Relaxed crystal structures

ThCoBC (P4/nmm), relaxed in r2SCAN:
{"group": "P4/nmm", "origin": 2, "cell": {"a": 3.742, "c": 7.433}, "sites": [["Th", "2c", 0.25, 0.25, 0.3158], ["Co", "2a", 0.75, 0.25, 0], ["B", "2c", 0.25, 0.25, 0.8673], ["C", "2c", 0.25, 0.25, 0.6554]]}

ZrCoBC (P4/nmm), relaxed in r2SCAN:
{"group": "P4/nmm", "origin": 2, "cell": {"a": 3.372, "c": 7.413}, "sites": [["Zr", "2c", 0.25, 0.25, 0.3394], ["Co", "2a", 0.75, 0.25, 0], ["B", "2c", 0.25, 0.25, 0.8493], ["C", "2c", 0.25, 0.25, 0.6387]]}
